Relaxed structures: Pb(111) on LaAlO3(11−20) (rhombohedral perovskite structure)

The metal film is strained to fit the substrate, and the learned potential PET-MAD placed it. DFT then relaxed the substrate's upper half and the film's two nearest planes, with the rest of the film rigid.

The strained film alone (44 Pb atoms), relaxed in r2SCAN+rVV10:
44
Lattice="-7.5774 5.3435 0 -7.5365 -10.6871 0 0 0 32.2387" pbc="T T F"
Pb -8.787 -9.108 18.231
Pb -6.087 -6.708 18.233
Pb -9.522 -5.721 18.243
Pb -12.929 -4.738 18.247
Pb -3.319 -4.244 18.226
Pb -6.765 -3.293 18.191
Pb -10.197 -2.315 18.235
Pb -4.068 -0.874 18.235
Pb -7.441 0.098 18.228
Pb -4.747 2.544 18.227
Pb -8.179 3.52 18.23
Pb -6.82 -8.604 20.922
Pb -10.28 -7.643 20.901
Pb -7.536 -5.213 20.904
Pb -10.966 -4.232 20.913
Pb -4.799 -2.782 20.903
Pb -8.22 -1.811 20.914
Pb -11.655 -0.827 20.9
Pb -2.029 -0.334 20.91
Pb -5.48 0.612 20.909
Pb -8.923 1.594 20.907
Pb -6.182 4.012 20.91
Pb -7.649 -10.578 23.807
Pb -8.345 -7.178 23.807
Pb -11.786 -6.206 23.807
Pb -5.601 -4.749 23.807
Pb -9.041 -3.777 23.807
Pb -12.482 -2.805 23.807
Pb -2.857 -2.32 23.807
Pb -6.297 -1.348 23.807
Pb -9.738 -0.377 23.807
Pb -3.553 1.081 23.807
Pb -6.993 2.052 23.807
Pb -9.028 -9.121 26.667
Pb -6.283 -6.692 26.667
Pb -9.724 -5.72 26.667
Pb -13.165 -4.749 26.667
Pb -3.539 -4.263 26.667
Pb -6.98 -3.291 26.667
Pb -10.42 -2.32 26.667
Pb -4.236 -0.862 26.667
Pb -7.676 0.109 26.667
Pb -4.932 2.538 26.667
Pb -8.372 3.51 26.667

The substrate's slab alone (24 Al, 24 La and 72 O atoms), relaxed in r2SCAN+rVV10:
120
Lattice="-7.5774 5.3435 0 -7.5365 -10.6871 0 0 0 32.2387" pbc="T T F"
O -7.526 -7.019 5.5
O -11.356 -3.673 5.5
O -3.793 -3.673 5.5
O -7.539 -1.675 5.5
O -3.806 1.671 5.5
O -7.553 3.668 5.5
La -9.434 -8.017 6.418
O -9.441 -5.346 6.412
La -9.448 -2.674 6.418
O -9.455 -0.002 6.412
O -1.891 -0.002 6.412
La -9.462 2.67 6.418
O -13.223 -5.345 6.539
O -5.66 -5.345 6.539
La -13.23 -2.674 6.457
La -5.666 -2.674 6.457
O -5.673 -0.001 6.539
La -5.68 2.669 6.457
Al -7.568 -5.563 6.594
Al -11.314 -5.128 6.594
Al -3.751 -5.128 6.594
Al -7.582 -0.22 6.594
Al -3.764 0.216 6.594
Al -7.596 5.124 6.594
O -7.593 -9.258 7.616
O -11.277 -6.776 7.615
O -7.607 -3.914 7.616
O -11.29 -1.433 7.615
O -3.727 -1.433 7.615
O -7.62 1.429 7.616
O -7.614 -6.543 8.091
O -11.269 -4.147 8.091
O -3.705 -4.147 8.091
O -7.628 -1.2 8.091
O -3.719 1.197 8.091
O -7.641 4.144 8.091
O -5.653 -8.016 9.063
O -5.666 -2.672 9.063
O -5.68 2.671 9.063
Al -7.531 -8.022 9.187
La -13.223 -5.345 9.209
La -9.441 -5.345 9.22
La -5.66 -5.345 9.209
Al -11.352 -2.667 9.187
Al -7.544 -2.679 9.187
Al -3.788 -2.667 9.187
La -9.454 -0.001 9.22
La -5.673 -0.001 9.209
La -1.891 -0.001 9.22
Al -7.558 2.665 9.187
Al -3.802 2.677 9.187
O -9.435 -8.016 9.293
O -9.448 -2.672 9.293
O -1.884 -2.672 9.293
O -7.434 -9.426 10.464
O -11.434 -6.605 10.464
O -7.448 -4.082 10.464
O -11.448 -1.261 10.464
O -3.884 -1.261 10.464
O -7.461 1.261 10.464
O -7.441 -6.754 10.614
O -11.441 -3.933 10.614
O -3.878 -3.933 10.614
O -7.455 -1.411 10.614
O -3.891 1.411 10.614
O -7.468 3.933 10.614
O -9.441 -5.344 11.786
O -9.455 -0.001 11.786
O -1.891 -0.001 11.786
La -9.435 -8.016 11.858
La -5.653 -8.017 11.869
Al -15.101 -5.35 11.891
Al -7.537 -5.35 11.891
Al -11.345 -5.338 11.891
Al -3.781 -5.338 11.891
La -9.449 -2.673 11.858
La -5.666 -2.673 11.869
La -1.885 -2.673 11.858
Al -7.551 -0.007 11.891
Al -3.795 0.005 11.891
La -5.68 2.671 11.869
O -13.223 -5.344 12.015
O -5.659 -5.344 12.015
O -5.673 0 12.015
O -7.607 -9.214 12.986
O -11.262 -6.818 12.986
O -7.621 -3.871 12.986
O -11.276 -1.475 12.986
O -3.712 -1.475 12.986
O -7.634 1.473 12.986
O -7.599 -6.585 13.463
O -11.283 -4.104 13.462
O -3.719 -4.104 13.462
O -7.612 -1.242 13.463
O -3.733 1.239 13.462
O -7.626 4.102 13.463
Al -7.562 -8.235 14.483
Al -11.308 -7.799 14.483
Al -7.575 -2.891 14.483
O -13.23 -2.674 14.538
O -5.666 -2.674 14.538
Al -11.322 -2.455 14.483
Al -3.758 -2.455 14.483
Al -7.589 2.452 14.483
O -5.68 2.669 14.538
La -13.223 -5.345 14.621
La -5.66 -5.345 14.621
La -5.673 -0.001 14.621
O -9.435 -8.016 14.664
La -9.441 -5.346 14.659
O -9.448 -2.672 14.664
O -1.885 -2.672 14.664
La -9.455 -0.002 14.659
La -1.891 -0.002 14.659
O -7.52 -9.69 15.577
O -11.35 -6.344 15.577
O -7.534 -4.346 15.577
O -11.364 -1.001 15.577
O -3.8 -1.001 15.577
O -7.547 0.997 15.577

The strained film alone (44 Pb atoms), relaxed in r2SCAN+rVV10:
44
Lattice="-7.5774 5.3435 0 -7.5365 -10.6871 0 0 0 32.2387" pbc="T T F"
Pb -8.712 -9.173 17.99
Pb -5.968 -6.744 17.99
Pb -9.409 -5.773 17.99
Pb -12.849 -4.801 17.99
Pb -3.224 -4.315 17.99
Pb -6.664 -3.344 17.99
Pb -10.105 -2.372 17.99
Pb -3.92 -0.915 17.99
Pb -7.361 0.057 17.99
Pb -4.617 2.486 17.99
Pb -8.057 3.457 17.99
Pb -6.712 -8.66 20.67
Pb -10.153 -7.689 20.67
Pb -7.408 -5.26 20.67
Pb -10.849 -4.288 20.67
Pb -4.664 -2.831 20.67
Pb -8.105 -1.859 20.67
Pb -11.545 -0.888 20.67
Pb -1.92 -0.402 20.67
Pb -5.36 0.57 20.67
Pb -8.801 1.541 20.67
Pb -6.057 3.97 20.67
Pb -7.508 -10.608 23.576
Pb -8.204 -7.208 23.576
Pb -11.645 -6.237 23.576
Pb -5.46 -4.779 23.576
Pb -8.901 -3.808 23.576
Pb -12.341 -2.836 23.576
Pb -2.716 -2.35 23.576
Pb -6.156 -1.379 23.576
Pb -9.597 -0.407 23.576
Pb -3.412 1.05 23.576
Pb -6.853 2.022 23.576
Pb -8.887 -9.151 26.436
Pb -6.143 -6.722 26.436
Pb -9.583 -5.751 26.436
Pb -13.024 -4.779 26.436
Pb -3.399 -4.293 26.436
Pb -6.839 -3.322 26.436
Pb -10.28 -2.35 26.436
Pb -4.095 -0.893 26.436
Pb -7.535 0.079 26.436
Pb -4.791 2.507 26.436
Pb -8.232 3.479 26.436
